Relaxed structures: Pm-3m FeCo(110) on Pm-3m BaSnO3(100)

3 cells of FeCo(110) on 2 of BaSnO3(100), with [1-10] along [010]; the film is strained by +3.1% and −2.8% in the plane and −0.2% along its normal. The learned potential PET-MAD placed the film on the substrate, for up to three pairs of terminations. DFT then relaxed up to 6 Å on each side of the interface, with the rest of the substrate held and the rest of the film rigid, and the same atoms of each slab alone.

The interface (10 Ba, 18 Co, 18 Fe, 30 O and 10 Sn atoms), relaxed in r2SCAN+rVV10:
86
Lattice="4.1233 0 0 0 8.2465 0 0 0 44.8" pbc="T T F"
O 2.059 2.06 6.888
O 2.059 6.183 6.888
Ba 0.001 4.122 7.012
Ba 0.001 8.245 7.012
O 0 2.06 8.948
Sn 2.061 2.059 8.927
O 2.062 4.122 8.949
O 0 6.183 8.948
Sn 2.061 6.183 8.927
O 2.062 8.245 8.949
O 2.061 2.062 10.998
Ba 4.121 4.12 11.027
O 2.061 6.185 10.998
Ba 4.121 8.244 11.027
O 2.062 0 13.061
O 0 2.062 13.061
Sn 2.062 2.062 13.061
O 2.062 4.123 13.061
O 0 6.185 13.061
Sn 2.062 6.185 13.061
Ba 0 0 15.123
O 2.062 2.062 15.123
Ba 0 4.123 15.123
O 2.062 6.185 15.123
O 2.062 0 17.184
O 0 2.062 17.184
Sn 2.062 2.062 17.184
O 2.062 4.123 17.184
O 0 6.185 17.184
Sn 2.062 6.185 17.184
Ba 0 0 19.246
O 2.062 2.062 19.246
Ba 0 4.123 19.246
O 2.062 6.185 19.246
O 2.064 0 21.271
O 0.003 2.071 21.292
Sn 2.064 2.06 21.305
O 0.003 6.176 21.292
Sn 2.064 6.187 21.305
O 2.068 4.123 21.378
Ba 0.003 0 23.305
O 2.065 1.93 23.372
Ba 0.005 4.123 23.391
O 2.065 6.317 23.373
O 0.002 1.996 25.24
O 0.002 6.25 25.239
Sn 2.054 2.105 25.434
O 2.132 4.124 25.36
Sn 2.054 6.142 25.434
O 1.972 0 26.299
Fe 2.325 4.123 27.606
Co 0.33 0 27.78
Co 0.264 2.701 27.789
Co 0.264 5.545 27.789
Fe 2.355 1.35 27.869
Fe 2.355 6.897 27.869
Fe 0.264 4.123 29.713
Co 2.33 0 29.831
Fe 0.267 1.375 29.762
Co 2.326 2.772 29.753
Co 2.326 5.475 29.753
Fe 0.267 6.872 29.762
Co 0.265 0 31.783
Fe 2.324 1.388 31.78
Co 0.264 2.756 31.768
Fe 2.323 4.123 31.77
Co 0.264 5.491 31.768
Fe 2.324 6.859 31.78
Co 2.324 0 33.775
Fe 0.263 1.375 33.775
Co 2.324 2.749 33.775
Fe 0.263 4.123 33.775
Co 2.324 5.498 33.775
Fe 0.263 6.872 33.775
Co 0.263 0 35.771
Fe 2.324 1.375 35.771
Co 0.263 2.749 35.771
Fe 2.324 4.123 35.771
Co 0.263 5.498 35.771
Fe 2.324 6.872 35.771
Co 2.324 0 37.767
Fe 0.263 1.375 37.767
Co 2.324 2.749 37.767
Fe 0.263 4.123 37.767
Co 2.324 5.498 37.767
Fe 0.263 6.872 37.767

The strained slab of Pm-3m FeCo(110) alone (18 Co and 18 Fe atoms), relaxed in r2SCAN+rVV10:
36
Lattice="4.1233 0 0 0 8.2465 0 0 0 23.04" pbc="T T F"
Fe 1.671 1.38 6.508
Fe 1.671 4.128 6.508
Fe 1.671 6.877 6.508
Co 3.733 0.005 6.604
Co 3.733 2.754 6.604
Co 3.733 5.503 6.604
Co 1.673 0.005 8.519
Fe 3.735 1.38 8.498
Co 1.673 2.754 8.519
Fe 3.735 4.128 8.498
Co 1.673 5.503 8.519
Fe 3.735 6.877 8.498
Co 3.73 0.005 10.526
Fe 1.669 1.38 10.517
Co 3.73 2.754 10.526
Fe 1.669 4.128 10.517
Co 3.73 5.503 10.526
Fe 1.669 6.877 10.517
Co 1.67 0.005 12.518
Fe 3.732 1.38 12.518
Co 1.67 2.754 12.518
Fe 3.732 4.128 12.518
Co 1.67 5.503 12.518
Fe 3.732 6.877 12.518
Co 3.732 0.005 14.514
Fe 1.67 1.38 14.514
Co 3.732 2.754 14.514
Fe 1.67 4.128 14.514
Co 3.732 5.503 14.514
Fe 1.67 6.877 14.514
Co 1.67 0.005 16.511
Fe 3.732 1.38 16.511
Co 1.67 2.754 16.511
Fe 3.732 4.128 16.511
Co 1.67 5.503 16.511
Fe 3.732 6.877 16.511

The interface (10 Ba, 18 Co, 18 Fe, 30 O and 10 Sn atoms), relaxed in r2SCAN+rVV10:
86
Lattice="4.1233 0 0 0 8.2465 0 0 0 44.8" pbc="T T F"
Sn 2.06 2.06 6.639
O 4.122 2.059 6.62
O 2.064 4.122 6.62
Sn 2.06 6.184 6.639
O 4.122 6.182 6.62
O 2.064 8.245 6.62
Ba 4.122 4.12 8.612
Ba 4.122 8.243 8.612
O 2.062 2.061 8.665
O 2.062 6.184 8.665
O 0.001 2.061 10.721
Sn 2.062 2.06 10.727
O 2.064 4.122 10.722
O 0.001 6.184 10.721
Sn 2.062 6.183 10.727
O 2.064 8.245 10.722
Ba 0 0 12.782
O 2.062 2.062 12.782
Ba 0 4.123 12.782
O 2.062 6.185 12.782
O 2.062 0 14.843
O 0 2.062 14.843
Sn 2.062 2.062 14.843
O 2.062 4.123 14.843
O 0 6.185 14.843
Sn 2.062 6.185 14.843
Ba 0 0 16.905
O 2.062 2.062 16.905
Ba 0 4.123 16.905
O 2.062 6.185 16.905
O 2.062 0 18.967
O 0 2.062 18.967
Sn 2.062 2.062 18.967
O 2.062 4.123 18.967
O 0 6.185 18.967
Sn 2.062 6.185 18.967
Ba 0 0.036 21.005
O 2.063 2.068 21.016
Ba 0 4.083 21.008
O 2.062 6.172 21.047
O 2.064 0.015 23.093
O 0.002 2.062 23.061
Sn 2.064 2.059 23.102
O 2.061 4.098 23.147
Sn 2.063 6.18 23.091
O 0.001 6.183 23.498
Ba 0.016 0.191 25.134
O 2.057 2.003 25.154
Ba 0.005 3.954 25.178
O 1.675 5.489 26.853
Fe 2.057 1.444 28.091
Fe 2.063 6.979 28.086
Fe 2.067 4.111 28.161
Co 0.047 5.558 28.222
Co 4.118 0.083 28.308
Co 4.118 2.773 28.33
Co 2.066 0.054 30.168
Fe 0.005 1.424 30.208
Co 2.067 2.793 30.192
Fe 0.002 4.184 30.178
Co 2.071 5.554 30.171
Fe 0.001 6.918 30.17
Co 0.006 0.046 32.203
Fe 2.07 1.422 32.191
Co 0.007 2.803 32.207
Fe 2.067 4.176 32.185
Co 0.008 5.551 32.197
Fe 2.067 6.924 32.182
Co 2.066 0.05 34.195
Fe 0.005 1.425 34.195
Co 2.066 2.799 34.195
Fe 0.005 4.173 34.195
Co 2.066 5.548 34.195
Fe 0.005 6.922 34.195
Co 0.005 0.05 36.191
Fe 2.066 1.425 36.191
Co 0.005 2.799 36.191
Fe 2.066 4.173 36.191
Co 0.005 5.548 36.191
Fe 2.066 6.922 36.191
Co 2.066 0.05 38.188
Fe 0.005 1.425 38.188
Co 2.066 2.799 38.188
Fe 0.005 4.173 38.188
Co 2.066 5.548 38.188
Fe 0.005 6.922 38.188
